Relaxed structures from a DFT study of the reaction C (adatom) + Si (top layer) → C (top layer) + Si (adatom) (an adatom's exchange into the top layer) on clean Si(001)-2×1, strained by −3.0% in its plane

They can include metastable forms and reference structures, such as a clean host or a free molecule. Learned potentials proposed many of the starting structures, and made any amorphous part.

A slab (CH32Si112), relaxed in r2SCAN+rVV10 with the first 64 atoms held:
145
Lattice="14.9135 0 0 0 14.9135 0 0 0 22.5" pbc="T T F"
H 1.864 0.753 6
H 5.593 0.753 6
H 9.321 0.753 6
H 13.049 0.753 6
H 1.864 2.975 6
H 5.593 2.975 6
H 9.321 2.975 6
H 13.049 2.975 6
H 1.864 4.482 6
H 5.593 4.482 6
H 9.321 4.482 6
H 13.049 4.482 6
H 1.864 6.704 6
H 5.593 6.704 6
H 9.321 6.704 6
H 13.049 6.704 6
H 1.864 8.21 6
H 5.593 8.21 6
H 9.321 8.21 6
H 13.049 8.21 6
H 1.864 10.432 6
H 5.593 10.432 6
H 9.321 10.432 6
H 13.049 10.432 6
H 1.864 11.938 6
H 5.593 11.938 6
H 9.321 11.938 6
H 13.049 11.938 6
H 1.864 14.16 6
H 5.593 14.16 6
H 9.321 14.16 6
H 13.049 14.16 6
Si 1.864 1.864 6.993
Si 5.593 1.864 6.993
Si 9.321 1.864 6.993
Si 13.049 1.864 6.993
Si 1.864 5.593 6.993
Si 5.593 5.593 6.993
Si 9.321 5.593 6.993
Si 13.049 5.593 6.993
Si 1.864 9.321 6.993
Si 5.593 9.321 6.993
Si 9.321 9.321 6.993
Si 13.049 9.321 6.993
Si 1.864 13.049 6.993
Si 5.593 13.049 6.993
Si 9.321 13.049 6.993
Si 13.049 13.049 6.993
Si 0 1.864 8.38
Si 3.728 1.864 8.38
Si 7.457 1.864 8.38
Si 11.185 1.864 8.38
Si 0 5.593 8.38
Si 3.728 5.593 8.38
Si 7.457 5.593 8.38
Si 11.185 5.593 8.38
Si 0 9.321 8.38
Si 3.728 9.321 8.38
Si 7.457 9.321 8.38
Si 11.185 9.321 8.38
Si 0 13.049 8.38
Si 3.728 13.049 8.38
Si 7.457 13.049 8.38
Si 11.185 13.049 8.38
Si 7.387 3.725 9.744
Si 14.903 3.722 9.743
Si 7.454 0.006 9.784
Si 11.228 0.006 9.789
Si 14.865 0.008 9.783
Si 3.768 3.731 9.766
Si 11.22 3.728 9.752
Si 0.004 7.461 9.762
Si 3.798 7.455 9.77
Si 7.424 7.461 9.753
Si 11.241 7.451 9.764
Si 3.741 11.184 9.769
Si 7.4 11.182 9.782
Si 11.184 11.182 9.782
Si 14.829 11.181 9.781
Si 3.779 14.912 9.768
Si 9.295 3.73 11.003
Si 9.328 7.467 11.037
Si 1.871 0.006 11.061
Si 9.347 0.047 11.13
Si 1.871 3.734 11.069
Si 1.902 7.464 11.076
Si 1.828 11.186 11.062
Si 9.29 11.166 11.114
Si 5.583 3.735 11.247
Si 13.077 3.696 11.178
Si 13.087 7.479 11.216
Si 5.616 14.904 11.237
Si 13.042 0.032 11.291
Si 5.625 7.452 11.252
Si 5.559 11.175 11.25
Si 12.99 11.167 11.276
Si 1.854 1.867 12.428
Si 1.946 5.595 12.436
Si 9.328 5.58 12.355
Si 1.84 9.331 12.439
Si 1.843 13.054 12.42
Si 9.316 1.95 12.471
Si 9.249 9.276 12.467
Si 9.298 13.059 12.456
Si 13.254 5.565 12.563
Si 5.578 1.855 12.657
Si 13.016 1.934 12.729
Si 5.699 5.587 12.698
Si 5.588 9.317 12.688
Si 12.993 9.28 12.722
Si 5.578 13.044 12.679
Si 13.023 13.052 12.693
Si 11.244 5.463 13.639
Si 3.637 1.734 13.967
Si 0.086 2.011 13.991
Si 7.506 2.011 13.966
Si 11.036 2.216 14.033
Si 0.182 5.467 13.992
Si 7.672 5.552 14.014
Si 3.728 5.702 13.987
Si 11.01 9.08 14.024
Si 3.632 9.198 13.98
Si 7.514 9.246 14.027
Si 0.058 9.437 13.992
Si 0.071 12.939 13.976
Si 7.514 12.907 14.007
Si 3.617 13.159 13.967
Si 11.075 13.204 14.002
Si 0.974 0.011 14.716
Si 8.399 0.01 14.714
Si 2.784 3.731 14.722
Si 1.017 7.476 14.729
Si 2.722 11.175 14.723
Si 10.117 11.166 14.742
Si 9.899 7.195 15.227
Si 9.958 4.037 15.309
Si 10.604 0.18 15.411
C 10.791 5.635 15.404
Si 0.585 3.732 15.544
Si 3.222 7.45 15.514
Si 7.929 11.109 15.472
Si 0.516 11.193 15.514
Si 3.178 14.906 15.507
Si 7.656 3.739 15.615
Si 7.632 7.429 15.558

A slab (CH32Si112), relaxed in r2SCAN+rVV10 with the first 64 atoms held:
145
Lattice="14.9135 0 0 0 14.9135 0 0 0 22.5" pbc="T T F"
H 1.864 0.753 6
H 5.593 0.753 6
H 9.321 0.753 6
H 13.049 0.753 6
H 1.864 2.975 6
H 5.593 2.975 6
H 9.321 2.975 6
H 13.049 2.975 6
H 1.864 4.482 6
H 5.593 4.482 6
H 9.321 4.482 6
H 13.049 4.482 6
H 1.864 6.704 6
H 5.593 6.704 6
H 9.321 6.704 6
H 13.049 6.704 6
H 1.864 8.21 6
H 5.593 8.21 6
H 9.321 8.21 6
H 13.049 8.21 6
H 1.864 10.432 6
H 5.593 10.432 6
H 9.321 10.432 6
H 13.049 10.432 6
H 1.864 11.938 6
H 5.593 11.938 6
H 9.321 11.938 6
H 13.049 11.938 6
H 1.864 14.16 6
H 5.593 14.16 6
H 9.321 14.16 6
H 13.049 14.16 6
Si 1.864 1.864 6.993
Si 5.593 1.864 6.993
Si 9.321 1.864 6.993
Si 13.049 1.864 6.993
Si 1.864 5.593 6.993
Si 5.593 5.593 6.993
Si 9.321 5.593 6.993
Si 13.049 5.593 6.993
Si 1.864 9.321 6.993
Si 5.593 9.321 6.993
Si 9.321 9.321 6.993
Si 13.049 9.321 6.993
Si 1.864 13.049 6.993
Si 5.593 13.049 6.993
Si 9.321 13.049 6.993
Si 13.049 13.049 6.993
Si 0 1.864 8.38
Si 3.728 1.864 8.38
Si 7.457 1.864 8.38
Si 11.185 1.864 8.38
Si 0 5.593 8.38
Si 3.728 5.593 8.38
Si 7.457 5.593 8.38
Si 11.185 5.593 8.38
Si 0 9.321 8.38
Si 3.728 9.321 8.38
Si 7.457 9.321 8.38
Si 11.185 9.321 8.38
Si 0 13.049 8.38
Si 3.728 13.049 8.38
Si 7.457 13.049 8.38
Si 11.185 13.049 8.38
Si 3.726 3.72 9.746
Si 3.793 0.004 9.778
Si 7.43 0.005 9.772
Si 11.219 0.008 9.784
Si 7.408 3.733 9.77
Si 11.216 3.718 9.753
Si 14.852 3.731 9.766
Si 3.778 7.466 9.75
Si 7.457 7.45 9.771
Si 11.26 7.461 9.757
Si 14.909 7.46 9.759
Si 3.763 11.18 9.78
Si 7.404 11.182 9.784
Si 11.184 11.181 9.782
Si 14.85 11.187 9.771
Si 14.89 14.911 9.759
Si 9.313 0.006 11.104
Si 1.837 3.726 11.065
Si 9.326 3.706 11.056
Si 9.377 7.435 11.066
Si 1.893 7.458 11.068
Si 9.288 11.14 11.118
Si 1.844 11.18 11.062
Si 1.88 14.907 11.058
Si 5.54 3.705 11.197
Si 13.021 3.741 11.239
Si 5.602 7.488 11.202
Si 13.094 7.49 11.224
Si 13.013 11.2 11.246
Si 13.074 14.91 11.232
Si 5.627 0.007 11.269
Si 5.583 11.161 11.278
Si 1.847 1.857 12.42
Si 1.866 5.589 12.428
Si 9.41 5.552 12.418
Si 1.868 9.321 12.435
Si 1.858 13.046 12.422
Si 9.305 13.038 12.445
Si 9.26 1.89 12.486
Si 9.295 9.257 12.482
Si 13.059 1.863 12.644
Si 5.473 5.595 12.553
Si 13.066 5.63 12.639
Si 5.575 1.897 12.695
Si 5.631 9.282 12.724
Si 13.045 9.341 12.673
Si 5.592 13.045 12.688
Si 13.032 13.064 12.686
Si 7.482 5.554 13.659
Si 11.11 1.777 13.937
Si 3.613 1.75 13.973
Si 0.075 1.992 13.976
Si 0.084 5.498 13.961
Si 3.631 5.719 13.997
Si 11.19 5.861 14.019
Si 3.648 9.197 13.983
Si 11.102 9.234 13.984
Si 0.081 9.455 13.977
Si 0.082 12.942 13.971
Si 7.536 12.934 14.001
Si 3.632 13.169 13.974
Si 11.077 13.208 13.993
Si 7.477 2.111 14.082
Si 7.578 9.181 14.074
Si 0.983 0.01 14.719
Si 2.716 3.737 14.717
Si 10.49 3.826 14.737
Si 0.988 7.478 14.719
Si 2.741 11.182 14.719
Si 10.189 11.211 14.728
Si 8.393 0.061 14.774
Si 8.476 7.243 15.228
Si 8.276 3.964 15.432
Si 3.186 0.003 15.514
Si 10.615 0.064 15.5
Si 0.509 3.75 15.503
C 7.661 5.67 15.477
Si 3.187 7.466 15.529
Si 7.995 11.108 15.47
Si 0.536 11.199 15.51
Si 10.821 7.545 15.615

A slab (CH32Si112), relaxed in r2SCAN+rVV10 with the first 64 atoms held:
145
Lattice="14.9135 0 0 0 14.9135 0 0 0 22.5" pbc="T T F"
H 1.864 0.753 6
H 5.593 0.753 6
H 9.321 0.753 6
H 13.049 0.753 6
H 1.864 2.975 6
H 5.593 2.975 6
H 9.321 2.975 6
H 13.049 2.975 6
H 1.864 4.482 6
H 5.593 4.482 6
H 9.321 4.482 6
H 13.049 4.482 6
H 1.864 6.704 6
H 5.593 6.704 6
H 9.321 6.704 6
H 13.049 6.704 6
H 1.864 8.21 6
H 5.593 8.21 6
H 9.321 8.21 6
H 13.049 8.21 6
H 1.864 10.432 6
H 5.593 10.432 6
H 9.321 10.432 6
H 13.049 10.432 6
H 1.864 11.938 6
H 5.593 11.938 6
H 9.321 11.938 6
H 13.049 11.938 6
H 1.864 14.16 6
H 5.593 14.16 6
H 9.321 14.16 6
H 13.049 14.16 6
Si 1.864 1.864 6.993
Si 5.593 1.864 6.993
Si 9.321 1.864 6.993
Si 13.049 1.864 6.993
Si 1.864 5.593 6.993
Si 5.593 5.593 6.993
Si 9.321 5.593 6.993
Si 13.049 5.593 6.993
Si 1.864 9.321 6.993
Si 5.593 9.321 6.993
Si 9.321 9.321 6.993
Si 13.049 9.321 6.993
Si 1.864 13.049 6.993
Si 5.593 13.049 6.993
Si 9.321 13.049 6.993
Si 13.049 13.049 6.993
Si 0 1.864 8.38
Si 3.728 1.864 8.38
Si 7.457 1.864 8.38
Si 11.185 1.864 8.38
Si 0 5.593 8.38
Si 3.728 5.593 8.38
Si 7.457 5.593 8.38
Si 11.185 5.593 8.38
Si 0 9.321 8.38
Si 3.728 9.321 8.38
Si 7.457 9.321 8.38
Si 11.185 9.321 8.38
Si 0 13.049 8.38
Si 3.728 13.049 8.38
Si 7.457 13.049 8.38
Si 11.185 13.049 8.38
Si 3.744 0.005 9.755
Si 14.862 0.007 9.757
Si 3.79 3.729 9.769
Si 7.441 3.728 9.769
Si 11.245 3.727 9.773
Si 14.891 3.728 9.77
Si 3.749 7.455 9.763
Si 7.404 7.459 9.772
Si 11.202 7.458 9.765
Si 14.857 7.454 9.763
Si 3.791 11.184 9.768
Si 7.435 11.186 9.767
Si 11.233 11.183 9.773
Si 14.893 11.183 9.763
Si 7.411 14.911 9.78
Si 11.191 14.911 9.774
Si 1.844 0.005 11.059
Si 1.887 3.73 11.063
Si 9.345 3.718 11.075
Si 1.844 7.455 11.06
Si 9.305 7.472 11.076
Si 1.886 11.184 11.06
Si 9.333 11.185 11.081
Si 9.302 14.885 11.115
Si 5.556 0.023 11.223
Si 13.031 0.031 11.216
Si 5.622 3.733 11.244
Si 13.027 7.448 11.231
Si 5.564 7.454 11.238
Si 5.619 11.187 11.246
Si 13.072 11.18 11.236
Si 13.075 3.729 11.253
Si 1.861 1.865 12.426
Si 1.864 5.594 12.427
Si 9.319 5.595 12.426
Si 1.865 9.32 12.421
Si 1.87 13.052 12.416
Si 9.312 1.858 12.456
Si 9.285 9.334 12.457
Si 9.298 13.007 12.494
Si 5.573 13.08 12.637
Si 13.103 13.076 12.612
Si 5.59 1.872 12.674
Si 13.038 1.866 12.689
Si 5.594 5.594 12.676
Si 13.045 5.597 12.679
Si 5.595 9.311 12.668
Si 13.068 9.307 12.657
Si 11.19 13.076 13.934
Si 0.085 1.745 13.977
Si 7.524 1.728 14.001
Si 3.638 1.989 13.976
Si 11.092 1.988 14.014
Si 3.642 5.479 13.977
Si 11.092 5.469 13.981
Si 0.086 5.711 13.977
Si 7.546 5.686 13.98
Si 0.094 9.195 13.976
Si 7.53 9.165 14
Si 11.115 9.312 13.957
Si 3.643 9.439 13.965
Si 3.643 12.943 13.96
Si 0.1 13.177 13.966
Si 7.484 13.151 13.976
Si 2.734 0.007 14.715
Si 0.989 3.728 14.72
Si 8.444 3.703 14.722
Si 10.128 7.403 14.745
Si 2.738 7.461 14.72
Si 0.992 11.186 14.705
Si 10.138 0.037 14.769
Si 7.94 11.179 15.109
Si 10.586 11.25 15.202
Si 0.532 0.001 15.515
Si 3.191 3.733 15.512
Si 10.645 3.74 15.528
Si 0.535 7.454 15.518
Si 3.197 11.193 15.494
Si 7.946 14.874 15.522
Si 7.937 7.421 15.557
C 9.219 11.763 16.156

A slab (CH32Si112), relaxed in r2SCAN+rVV10 with the first 64 atoms held:
145
Lattice="14.9135 0 0 0 14.9135 0 0 0 25" pbc="T T F"
H 1.864 0.753 6
H 5.593 0.753 6
H 9.321 0.753 6
H 13.049 0.753 6
H 1.864 2.975 6
H 5.593 2.975 6
H 9.321 2.975 6
H 13.049 2.975 6
H 1.864 4.482 6
H 5.593 4.482 6
H 9.321 4.482 6
H 13.049 4.482 6
H 1.864 6.704 6
H 5.593 6.704 6
H 9.321 6.704 6
H 13.049 6.704 6
H 1.864 8.21 6
H 5.593 8.21 6
H 9.321 8.21 6
H 13.049 8.21 6
H 1.864 10.432 6
H 5.593 10.432 6
H 9.321 10.432 6
H 13.049 10.432 6
H 1.864 11.938 6
H 5.593 11.938 6
H 9.321 11.938 6
H 13.049 11.938 6
H 1.864 14.16 6
H 5.593 14.16 6
H 9.321 14.16 6
H 13.049 14.16 6
Si 1.864 1.864 6.993
Si 5.593 1.864 6.993
Si 9.321 1.864 6.993
Si 13.049 1.864 6.993
Si 1.864 5.593 6.993
Si 5.593 5.593 6.993
Si 9.321 5.593 6.993
Si 13.049 5.593 6.993
Si 1.864 9.321 6.993
Si 5.593 9.321 6.993
Si 9.321 9.321 6.993
Si 13.049 9.321 6.993
Si 1.864 13.049 6.993
Si 5.593 13.049 6.993
Si 9.321 13.049 6.993
Si 13.049 13.049 6.993
Si 0 1.864 8.38
Si 3.728 1.864 8.38
Si 7.457 1.864 8.38
Si 11.185 1.864 8.38
Si 0 5.593 8.38
Si 3.728 5.593 8.38
Si 7.457 5.593 8.38
Si 11.185 5.593 8.38
Si 0 9.321 8.38
Si 3.728 9.321 8.38
Si 7.457 9.321 8.38
Si 11.185 9.321 8.38
Si 0 13.049 8.38
Si 3.728 13.049 8.38
Si 7.457 13.049 8.38
Si 11.185 13.049 8.38
Si 3.726 3.721 9.745
Si 3.794 0.004 9.778
Si 7.429 0.005 9.773
Si 11.219 0.008 9.784
Si 7.407 3.733 9.771
Si 11.214 3.718 9.753
Si 14.852 3.731 9.766
Si 7.457 7.449 9.772
Si 3.777 7.466 9.75
Si 11.26 7.461 9.758
Si 14.91 7.462 9.76
Si 3.765 11.18 9.78
Si 7.405 11.181 9.784
Si 11.184 11.181 9.781
Si 14.851 11.187 9.771
Si 14.891 14.911 9.759
Si 9.313 0.004 11.104
Si 1.837 3.729 11.064
Si 9.325 3.703 11.059
Si 9.378 7.431 11.066
Si 1.894 7.461 11.066
Si 9.289 11.134 11.117
Si 1.844 11.182 11.061
Si 1.88 14.908 11.059
Si 5.54 3.706 11.199
Si 13.02 3.741 11.238
Si 5.602 7.488 11.201
Si 13.095 7.489 11.224
Si 13.014 11.201 11.244
Si 13.074 14.911 11.231
Si 5.626 0.009 11.271
Si 5.584 11.163 11.279
Si 1.847 1.86 12.416
Si 9.41 5.549 12.423
Si 1.866 5.592 12.426
Si 1.864 9.323 12.434
Si 1.858 13.046 12.423
Si 9.307 13.033 12.44
Si 9.257 1.887 12.488
Si 9.294 9.252 12.481
Si 13.059 1.864 12.644
Si 5.472 5.596 12.553
Si 13.064 5.63 12.638
Si 5.572 1.898 12.698
Si 5.628 9.282 12.722
Si 13.043 9.342 12.671
Si 5.593 13.046 12.688
Si 13.032 13.065 12.684
Si 7.48 5.56 13.662
Si 11.108 1.777 13.935
Si 3.609 1.748 13.974
Si 0.075 1.993 13.973
Si 0.085 5.5 13.958
Si 3.629 5.717 13.997
Si 11.19 5.861 14.021
Si 3.647 9.194 13.98
Si 11.101 9.231 13.982
Si 0.076 9.456 13.976
Si 0.081 12.942 13.972
Si 7.54 12.939 13.995
Si 3.632 13.167 13.973
Si 11.078 13.207 13.989
Si 7.473 2.114 14.088
Si 7.576 9.181 14.069
Si 0.981 0.01 14.721
Si 2.716 3.736 14.721
Si 10.492 3.826 14.739
Si 0.985 7.48 14.72
Si 2.736 11.18 14.713
Si 10.19 11.21 14.724
Si 8.393 0.067 14.77
Si 8.473 7.245 15.231
Si 8.276 3.967 15.433
Si 3.184 -0.001 15.513
Si 10.613 0.062 15.496
Si 0.507 3.752 15.5
C 7.66 5.671 15.479
Si 3.183 7.465 15.527
Si 7.996 11.111 15.462
Si 0.533 11.197 15.512
Si 10.82 7.545 15.616

A slab (CH32Si112), relaxed in r2SCAN+rVV10 with the first 64 atoms held:
145
Lattice="14.9135 0 0 0 14.9135 0 0 0 25" pbc="T T F"
H 1.864 0.753 6
H 5.593 0.753 6
H 9.321 0.753 6
H 13.049 0.753 6
H 1.864 2.975 6
H 5.593 2.975 6
H 9.321 2.975 6
H 13.049 2.975 6
H 1.864 4.482 6
H 5.593 4.482 6
H 9.321 4.482 6
H 13.049 4.482 6
H 1.864 6.704 6
H 5.593 6.704 6
H 9.321 6.704 6
H 13.049 6.704 6
H 1.864 8.21 6
H 5.593 8.21 6
H 9.321 8.21 6
H 13.049 8.21 6
H 1.864 10.432 6
H 5.593 10.432 6
H 9.321 10.432 6
H 13.049 10.432 6
H 1.864 11.938 6
H 5.593 11.938 6
H 9.321 11.938 6
H 13.049 11.938 6
H 1.864 14.16 6
H 5.593 14.16 6
H 9.321 14.16 6
H 13.049 14.16 6
Si 1.864 1.864 6.993
Si 5.593 1.864 6.993
Si 9.321 1.864 6.993
Si 13.049 1.864 6.993
Si 1.864 5.593 6.993
Si 5.593 5.593 6.993
Si 9.321 5.593 6.993
Si 13.049 5.593 6.993
Si 1.864 9.321 6.993
Si 5.593 9.321 6.993
Si 9.321 9.321 6.993
Si 13.049 9.321 6.993
Si 1.864 13.049 6.993
Si 5.593 13.049 6.993
Si 9.321 13.049 6.993
Si 13.049 13.049 6.993
Si 0 1.864 8.38
Si 3.728 1.864 8.38
Si 7.457 1.864 8.38
Si 11.185 1.864 8.38
Si 0 5.593 8.38
Si 3.728 5.593 8.38
Si 7.457 5.593 8.38
Si 11.185 5.593 8.38
Si 0 9.321 8.38
Si 3.728 9.321 8.38
Si 7.457 9.321 8.38
Si 11.185 9.321 8.38
Si 0 13.049 8.38
Si 3.728 13.049 8.38
Si 7.457 13.049 8.38
Si 11.185 13.049 8.38
Si 11.278 7.452 9.735
Si 14.887 0.002 9.768
Si 3.758 3.732 9.777
Si 7.395 3.729 9.774
Si 11.202 3.727 9.77
Si 14.841 3.734 9.781
Si 3.78 7.455 9.755
Si 7.43 7.453 9.752
Si 14.909 7.454 9.764
Si 3.755 11.183 9.771
Si 7.383 11.191 9.761
Si 11.208 11.194 9.762
Si 14.854 11.188 9.769
Si 3.796 14.911 9.778
Si 7.442 14.908 9.777
Si 11.228 14.91 9.786
Si 9.372 7.415 10.983
Si 9.289 11.227 11.037
Si 1.883 0.004 11.061
Si 1.841 3.729 11.063
Si 9.298 3.702 11.069
Si 1.893 7.457 11.071
Si 1.845 11.183 11.062
Si 9.33 14.892 11.11
Si 5.6 7.446 11.219
Si 13.089 7.451 11.229
Si 13.02 11.198 11.246
Si 13.069 0.016 11.253
Si 5.578 3.746 11.272
Si 13.003 3.749 11.273
Si 5.572 11.171 11.261
Si 5.632 14.905 11.267
Si 9.341 9.307 12.258
Si 1.854 1.865 12.428
Si 1.862 5.59 12.432
Si 9.313 5.59 12.383
Si 1.872 9.324 12.433
Si 1.859 13.051 12.419
Si 9.295 1.854 12.453
Si 9.292 13.022 12.506
Si 13.077 9.311 12.642
Si 5.591 1.869 12.686
Si 13.029 1.878 12.698
Si 5.622 5.627 12.702
Si 13.026 5.631 12.711
Si 5.598 9.285 12.668
Si 5.597 13.028 12.703
Si 13.043 13.065 12.685
Si 7.652 9.117 13.801
Si 11.065 9.281 13.819
Si 7.628 5.792 13.949
Si 3.632 1.749 13.976
Si 11.066 1.779 13.998
Si 0.079 1.99 13.985
Si 7.525 2.016 14.009
Si 0.084 5.482 13.984
Si 3.648 5.718 13.98
Si 11.033 5.702 13.993
Si 3.653 9.197 13.987
Si 0.091 9.44 13.979
Si 0.089 12.937 13.974
Si 3.629 13.167 13.974
Si 11.112 13.221 14.026
Si 7.508 12.837 14.079
Si 0.989 0.007 14.722
Si 2.742 3.737 14.723
Si 0.995 7.46 14.729
C 8.113 7.484 14.66
Si 2.738 11.179 14.72
Si 10.227 11.219 14.677
Si 10.137 3.745 14.771
Si 8.388 14.889 14.799
Si 10.05 7.561 15.074
Si 7.934 3.901 15.432
Si 8.053 10.896 15.414
Si 3.191 0.001 15.514
Si 10.611 0.041 15.531
Si 0.537 3.735 15.518
Si 3.195 7.456 15.522
Si 0.532 11.189 15.513
Si 8.182 8.143 16.456
